Relaxed structures from a DFT study of an O vacancy near the interface of amorphous Al2O3 on amorphous InGaZn4O7

They can include metastable forms and reference structures, such as a clean host or a free molecule. Learned potentials proposed many of the starting structures, and made any amorphous part.

A periodic cell (Al104Ga22In22O309Zn88, charge +2), relaxed in HSE06:
545
Lattice="11 11 0 -11 11 0 0 0 25.5228" pbc="T T T"
Zn 3.59 4.4 0.028
Al -7.38 12.338 0.027
Al 3.626 12.333 0.031
Zn 3.575 15.375 0.043
O -5.404 14.978 0.148
Zn 0.557 1.342 0.181
O -2.435 7.767 0.167
Zn 0.566 12.338 0.157
O 5.517 14.87 0.163
Al -0.309 4.59 0.32
Zn 2.262 6.94 0.293
Zn 5.072 8.608 0.344
Al -0.355 15.595 0.315
Zn 2.263 17.946 0.34
O -2.472 18.641 0.276
Zn -0.478 7.909 0.416
Zn -5.914 8.638 0.357
Zn -0.478 18.894 0.378
Ga -4.341 11.504 0.478
Ga 6.651 11.47 0.499
In -3.653 16.701 0.502
O -3.989 9.738 0.565
O 7.001 9.69 0.572
In -3.422 5.831 0.653
O 3.195 8.815 0.747
O -7.806 8.83 0.769
O 2.994 5.614 1.407
O 6 7.147 1.406
O -4.995 7.213 1.403
Zn -2.374 13.318 1.368
Zn 8.627 13.275 1.414
O 2.989 16.594 1.436
O 3.986 12.84 1.691
O -7.021 12.868 1.681
O -0.556 1.55 1.833
O -0.557 12.577 1.817
O -3.218 15.072 2.005
O -3.216 3.952 2.054
O -0.133 4.486 2.104
O 0.844 7.611 2.096
In 7.72 8.45 2.121
In -3.253 8.454 2.099
O 6.883 12.323 2.111
O -4.093 12.392 2.073
O -0.211 15.523 2.126
O 0.862 18.586 2.085
In -5.281 14.184 2.284
In 5.748 14.174 2.252
Zn 4.436 6.509 2.398
Zn 4.476 17.512 2.364
Zn 1.35 5.72 2.543
O -2.393 6.57 2.536
Zn -8.622 8.896 2.603
Zn 2.35 8.888 2.57
Zn 1.367 16.697 2.583
Zn -0.29 10.901 2.763
Zn 10.714 10.905 2.813
O -1.456 9.357 2.942
O -9.308 10.688 3.049
O 1.692 10.686 3.033
Ga 3.09 11.948 3.044
Ga -7.927 11.968 3.038
O -1.461 20.37 2.971
Zn 0.331 2.814 3.144
Zn 0.368 13.763 3.158
O -2.522 17.814 3.231
O 4.795 4.82 3.298
O 4.912 15.869 3.294
Zn -0.447 18.735 3.537
In -2.072 4.823 3.627
Zn -0.491 7.714 3.56
O -7.185 7.909 3.609
O 3.769 7.921 3.598
O -4.027 9.598 3.63
In -1.976 15.73 3.586
O 6.973 9.578 3.675
O 2.175 2.443 3.784
O -6.572 11.038 3.834
Zn -4.639 11.642 3.839
O 2.211 13.441 3.788
O 4.421 11 3.867
Zn 6.343 11.632 3.88
O -5.313 13.518 4.344
O 1.924 5.496 4.438
Zn -5.693 8.939 4.431
Zn 5.253 8.954 4.428
O 5.572 13.529 4.367
O 1.984 16.441 4.452
Ga -2.331 10.006 4.589
Ga 8.661 9.976 4.641
In 3.488 14.856 4.599
O -0.785 3.415 4.681
In 3.34 3.887 4.672
O -0.738 14.361 4.689
Zn -5.215 5.719 4.831
O 10.282 11.114 4.831
O -0.694 11.162 4.763
Zn -5.274 16.623 4.81
O 0.987 19.41 4.831
O 0.933 8.409 4.891
O -1.056 6.332 5.005
Zn 2.608 7.335 5.084
Zn 1.083 10.362 5.099
O -0.893 17.276 5.06
Ga -2.909 17.922 5.114
Zn 2.658 18.287 5.069
Zn -9.916 10.364 5.153
O -3.395 15.989 5.169
O -3.406 5.007 5.295
O 6.283 7.335 5.407
O -3.291 11.407 5.377
O 7.698 11.379 5.418
O -4.629 7.372 5.558
In 0.353 4.862 5.738
Zn -6.706 11.483 5.717
O -2.057 8.647 5.797
Zn 4.286 11.462 5.753
In 0.421 15.808 5.779
O -2.116 19.5 5.844
Ga -2.851 6.87 5.907
Zn -1.551 12.516 5.945
Zn 9.427 12.51 5.984
O -6.355 15.571 6.076
O 4.65 15.642 6.076
O -5.932 9.724 6.193
O 5.111 9.717 6.226
O 2.421 11.215 6.213
O -8.561 11.252 6.208
In -4.511 14.199 6.169
In 6.464 14.227 6.193
In -0.187 18.95 6.521
O 1.808 3.613 6.649
In -0.242 7.99 6.62
O 1.798 14.589 6.736
O 3.287 7.704 6.852
Zn -4.358 10.77 6.898
O 3.223 18.704 6.858
Zn 1.536 1.681 7.036
Zn 6.644 10.775 6.965
O -5.587 12.441 7.024
O 5.399 12.448 7.04
Zn 1.537 12.649 7.06
O -2.777 13.469 7.146
Zn -5.654 8.131 7.24
Zn 5.39 8.064 7.178
O 8.204 13.466 7.17
O 0.561 6.183 7.414
Zn -8.199 9.591 7.427
Zn 2.813 9.577 7.452
O 0.455 17.192 7.507
O 0.757 20.468 7.484
O -0.277 1.494 7.611
O 0.806 9.404 7.622
O -0.283 12.461 7.613
O -2.255 6.923 7.733
Zn 4.668 5.082 7.946
Zn 4.677 16.133 7.964
Zn 2.313 6.825 8.25
O -4.772 14.989 8.203
O 6.244 15.047 8.197
Zn 2.296 17.815 8.273
O -4.237 9.635 8.446
Ga 1.968 3.859 8.515
O 5.643 6.711 8.522
O -5.399 6.76 8.547
O 6.755 9.633 8.514
Zn -1.289 13.872 8.536
Zn -1.277 2.894 8.563
Zn -6.753 12.192 8.57
Zn 4.254 12.218 8.585
Ga 1.993 14.827 8.582
Zn 0.091 21.845 8.642
Zn 0.07 10.828 8.674
Zn -3.695 5.647 8.828
Zn -4.002 13.304 8.767
Zn 7.011 13.389 8.817
O -7.151 10.312 8.908
O 3.829 10.337 8.945
O 2.575 13.115 8.921
O -8.418 13.155 8.885
Zn -0.752 5.758 8.956
Zn -3.823 16.506 9.045
O 3.119 5.139 9.1
In -2.654 8.533 9.141
O 3.11 16.151 9.123
Zn -0.612 16.667 9.15
O -2.179 15.556 9.285
O 0.399 4.028 9.419
O -2.208 4.509 9.351
O 0.431 14.971 9.511
O -1.49 10.152 9.703
In 8.166 8.867 9.773
O 9.595 10.303 9.797
O 2.447 7.704 9.915
O -5.302 12.405 9.934
O 2.351 18.771 9.887
O 5.712 12.419 9.969
Zn -5.274 10.254 10.096
Zn 5.618 10.335 10.101
O -2.42 13.08 10.067
O 8.57 13.114 10.118
O -0.515 7.148 10.276
O -9.777 11.024 10.26
O 1.179 10.978 10.297
O -0.546 18.16 10.332
O -3.444 7.117 10.419
Zn -5.45 7.295 10.412
Zn 5.436 7.298 10.351
O -3.455 18.056 10.428
In -8.119 9.646 10.686
In 2.838 9.622 10.708
Ga -2.412 11.401 10.83
Ga 8.633 11.518 10.95
In -8.812 12.744 10.989
In 2.16 12.692 11.01
Ga -2.58 3.753 11.124
Ga 1.118 7.267 11.082
Ga -2.545 14.662 11.132
Ga 1.101 18.321 11.119
Zn 3.466 5.129 11.228
O -6.218 8.867 11.243
O 4.801 8.882 11.241
Zn 3.482 16.138 11.245
O 7.316 10.275 11.274
O -4.365 14.942 11.301
Zn 0.412 4.41 11.392
Zn -0.221 9.974 11.428
O -3.803 10.417 11.374
Ga -5.565 13.495 11.381
Ga 5.409 13.519 11.411
O 6.6 14.942 11.362
O -7.261 14.214 11.492
O 3.703 14.207 11.492
Zn 0.475 15.391 11.493
Zn -0.109 21.135 11.475
Zn -2 6.986 11.734
O -7.488 11.346 11.813
O 3.521 11.32 11.819
O -1.369 15.911 11.845
Zn -1.987 17.897 11.786
O -1.383 4.97 11.865
O 4.955 6.168 11.923
O -6.053 6.175 11.958
O 1.719 5.771 12.065
O 1.214 8.82 12.054
O 1.722 16.807 12.073
O 1.216 19.877 12.078
O 0.748 2.676 12.179
O -1.191 11.46 12.175
O 0.764 13.645 12.211
O 9.795 11.466 12.33
O -1.605 19.652 12.625
O -1.573 8.68 12.654
Zn -4.536 5.335 12.804
Zn -4.537 16.309 12.776
O -2.555 2.655 12.882
O -2.538 13.644 12.885
Zn -6.271 7.883 12.992
Zn 4.75 7.868 12.984
Zn -3.249 9.599 13.033
Zn 7.786 9.596 13.091
O 5.661 12.629 13.116
O -5.343 12.653 13.112
Ga -0.802 2.081 13.221
Ga -0.802 12.987 13.162
Al -6.847 11.541 13.411
Al 4.148 11.543 13.422
O -3.003 6.265 13.62
O -2.989 17.238 13.607
Zn 0.034 8.587 13.712
Zn 0.007 19.596 13.701
Zn -1.33 5.335 13.821
Zn -1.336 16.273 13.831
O 3.027 7.543 13.882
O 3.005 18.553 13.893
Al 2.026 6.079 14.045
O -4.652 8.35 14.105
O 6.364 8.338 14.103
Ga -3.876 13.421 14.124
Ga 7.113 13.449 14.126
Zn -6.669 14.269 14.084
Zn 4.308 14.281 14.108
Al 2.012 17.089 14.061
Zn 1.619 2.678 14.165
O 2.735 4.432 14.237
O 0.238 6.675 14.246
Zn 1.587 13.666 14.19
O 2.717 15.437 14.243
O 0.212 17.681 14.225
O -6.767 9.995 14.336
O 4.242 9.989 14.336
O -7.764 12.665 14.293
O 3.224 12.67 14.291
O -4.803 15.078 14.331
O 6.172 15.083 14.346
O -0.515 3.743 14.405
O -0.482 14.715 14.405
O 0.228 1.293 14.475
O 0.202 12.242 14.45
O -3.788 10.66 14.612
O 7.207 10.661 14.612
O 1.252 9.634 14.853
O 1.229 20.645 14.854
Al -3.444 7.332 14.989
Al -8.148 8.941 14.956
Al 2.867 8.927 14.952
Al -3.422 18.317 14.978
Al -5.205 9.775 15.261
Al 5.794 9.771 15.266
Al -10.634 11.016 15.584
Al 0.369 10.994 15.586
O -3.19 12.895 15.769
O 7.795 12.902 15.771
O -1.94 18.833 15.83
O -1.964 7.82 15.854
O 4.351 5.692 16.005
O 1.843 6.021 15.992
O -1.288 10.415 15.966
O 9.706 10.431 15.957
Al -2.87 11.185 15.988
Al 8.122 11.197 15.993
O 4.325 16.698 16.017
O 1.796 17.012 15.988
Al -0.241 3.77 16.119
Al 0.207 6.712 16.073
Al -0.243 14.774 16.123
Al -5.102 15.777 16.061
Al 5.883 15.79 16.074
Al 0.164 17.724 16.054
Al 2.973 4.437 16.15
O -4.22 6.39 16.227
O -6.399 14.249 16.163
O 4.591 14.256 16.177
Al 2.946 15.451 16.16
O -4.18 17.375 16.225
O 1.494 3.263 16.26
O 1.491 14.257 16.27
O -0.879 5.42 16.596
O -7.825 8.422 16.597
O 3.189 8.42 16.595
O -5.668 11.165 16.558
O 5.333 11.167 16.561
O -0.913 16.42 16.572
O -4.619 8.909 16.701
O 6.386 8.906 16.696
O -3.602 4.171 16.979
Al -1.276 8.958 16.975
O -3.609 15.153 16.98
Al -1.273 19.975 16.974
O 0.332 8.197 17.07
O -10.112 11.542 17.096
O 0.906 11.539 17.084
Al -6.162 12.782 17.114
Al 4.839 12.789 17.12
O 0.322 19.195 17.076
O -1.159 2.88 17.254
O -1.152 13.876 17.258
Al 3.501 6.498 17.393
Al 3.51 17.499 17.422
Al 1.612 2.004 17.537
Al 1.614 13.002 17.548
Al -3.043 13.532 17.535
Al 7.956 13.548 17.534
Al -2.459 16.362 17.539
Al -2.434 5.361 17.553
O -3.264 11.028 17.73
O 7.735 11.022 17.733
Al -4.58 7.458 17.794
Al 6.416 7.461 17.79
Al 1.924 8.658 17.834
Al 1.914 19.651 17.835
O 3.067 4.732 17.927
O -7.721 12.53 17.933
O 3.285 12.537 17.946
O 3.056 15.739 17.939
Al -4.916 10.248 17.978
Al 6.084 10.252 17.979
O -4.838 13.338 18.21
O 6.167 13.345 18.212
O -5.979 6.56 18.442
O 5.014 6.567 18.423
O -3.217 6.595 18.56
O 2.408 7.193 18.616
O -3.227 17.597 18.559
O 2.413 18.2 18.633
O -1.528 9.432 18.669
O -1.525 20.439 18.672
O -8.791 10.031 18.846
O 2.225 10.036 18.846
O 1.086 2.947 18.926
O 1.091 13.947 18.936
Al -0.807 3.07 19.111
O -1.829 4.575 19.108
O -5.02 8.82 19.075
O 5.976 8.825 19.066
O -2.216 12.905 19.101
O 8.782 12.903 19.097
Al -0.808 14.077 19.109
O -1.832 15.582 19.094
Al -2.062 11.143 19.239
Al 8.937 11.145 19.249
Al -7.679 11.337 19.244
O -5.92 11.129 19.316
O 5.089 11.133 19.329
Al 3.329 11.346 19.255
Al 2.497 4.188 19.474
Al 2.51 15.188 19.491
Al -5.274 14.102 19.719
Al 5.738 14.099 19.728
O -4.551 4.693 20.058
O 1.128 5.286 20.07
Al -5.811 5.932 20.083
Al 5.179 5.938 20.062
O 0.724 8.412 20.14
Al -1.002 8.507 20.061
O -7.076 14.107 20.086
O 3.941 14.109 20.108
O -4.562 15.697 20.052
O 1.139 16.292 20.081
Al -2.823 16.631 20.139
Al -1.004 19.52 20.071
Al -2.825 5.627 20.151
O 0.721 19.41 20.159
Al 2.013 6.955 20.32
O -0.325 11.249 20.257
O 10.666 11.244 20.272
Al 2.024 17.959 20.339
Al -9.823 10.144 20.421
Al 1.181 10.144 20.418
O -1.678 7.001 20.464
Al 5.027 8.655 20.549
O -1.692 18.017 20.459
O 3.562 5.582 20.625
Al -5.961 8.641 20.566
O -3.252 10.806 20.551
O 7.759 10.804 20.571
O 3.571 16.575 20.643
Al -4.904 11.343 20.847
O -8.559 11.423 20.788
O 2.442 11.428 20.791
Al 6.107 11.344 20.862
O -0.471 14.025 20.949
O -0.473 3.012 20.951
O -7.689 8.329 20.98
O 3.302 8.342 20.96
O -5.125 13.062 21.139
O -5.148 7.158 21.192
O 5.847 7.171 21.166
O 5.898 13.065 21.152
Al 0.563 4.349 21.42
Al 0.58 15.346 21.423
O -1.482 9.188 21.642
Al -0.256 1.413 21.681
O -5.711 9.988 21.652
O 5.3 9.982 21.659
Al -0.252 12.419 21.663
O -1.484 20.183 21.668
Al -6.787 13.614 21.818
Al 4.251 13.631 21.849
O 2.181 3.752 22.04
O -2.634 5.549 22.022
O -2.608 16.532 22
O 1.823 6.636 22.123
O 2.194 14.753 22.054
O 1.837 17.634 22.143
Al -1.981 7.297 22.185
Al -2.6 10.48 22.215
Al 8.396 10.475 22.249
Al -1.97 18.282 22.188
O -10.057 10.075 22.362
O 0.948 10.076 22.355
Al 3.268 5.339 22.485
O -1.764 12.118 22.509
Al 3.288 16.33 22.51
Al -8.656 11.311 22.579
Al 2.346 11.323 22.579
O 9.245 12.1 22.555
Al -8.02 8.061 22.747
Al 2.96 8.074 22.722
O -7.054 12.144 22.775
O 3.956 12.15 22.782
O -6.32 15.061 22.782
O 4.712 15.074 22.827
O 1.071 1.612 22.945
O 1.059 12.616 22.946
O -0.218 4.817 22.955
Al 5.952 7.232 23.032
O -3.371 7.933 23.008
O 7.64 7.887 23.036
O -4.166 11.318 22.984
O 6.837 11.318 22.999
O -0.201 15.798 22.965
O 4.194 6.836 23.136
Al -5.025 7.213 23.081
O -6.787 6.821 23.168
Al -2.048 4.587 23.336
O -0.574 7.495 23.267
Al -2.032 15.56 23.304
O -0.568 18.479 23.283
Al -0.39 9.31 23.359
Al -5.933 10.564 23.374
Al 5.067 10.563 23.379
O -3.447 14.366 23.355
O 7.561 14.374 23.405
Al -0.391 20.3 23.359
O -7.747 9.84 23.486
O 3.257 9.845 23.475
Al -3.099 12.649 23.519
Al 0.803 6.357 23.63
Al 7.899 12.654 23.553
Al 0.824 17.347 23.647
Al 1.66 3.264 23.77
Al 1.637 14.272 23.777
O -2.04 9.95 23.885
O 8.948 9.899 23.922
Al -4.974 15.183 23.904
Al 6.045 15.211 24.002
O 2.285 5.096 24.078
O 5.759 8.849 24.079
O -5.246 8.871 24.082
O 2.282 16.09 24.095
O -4.516 16.852 24.092
O -4.462 5.873 24.215
O 1.921 7.876 24.189
O 1.934 18.861 24.217
Al -3.3 8.891 24.545
Al 7.699 8.827 24.576
O -7.959 13.746 24.766
O 2.989 13.725 24.784
Al -8.885 9.565 24.997
Al 2.113 9.566 24.983
O 0.408 3.168 25.095
O -1.921 4.746 25.115
O 0.294 9.545 25.072
O -5.945 11.417 25.072
O 5.052 11.387 25.084
O 0.375 14.176 25.107
O -1.962 15.748 25.087
O 0.291 20.529 25.075
O -2.978 12.488 25.242
O 8.016 12.452 25.274
O 0.352 6.156 25.408
O 0.339 17.143 25.416
O -8.825 11.316 25.507
O 2.181 11.306 25.51
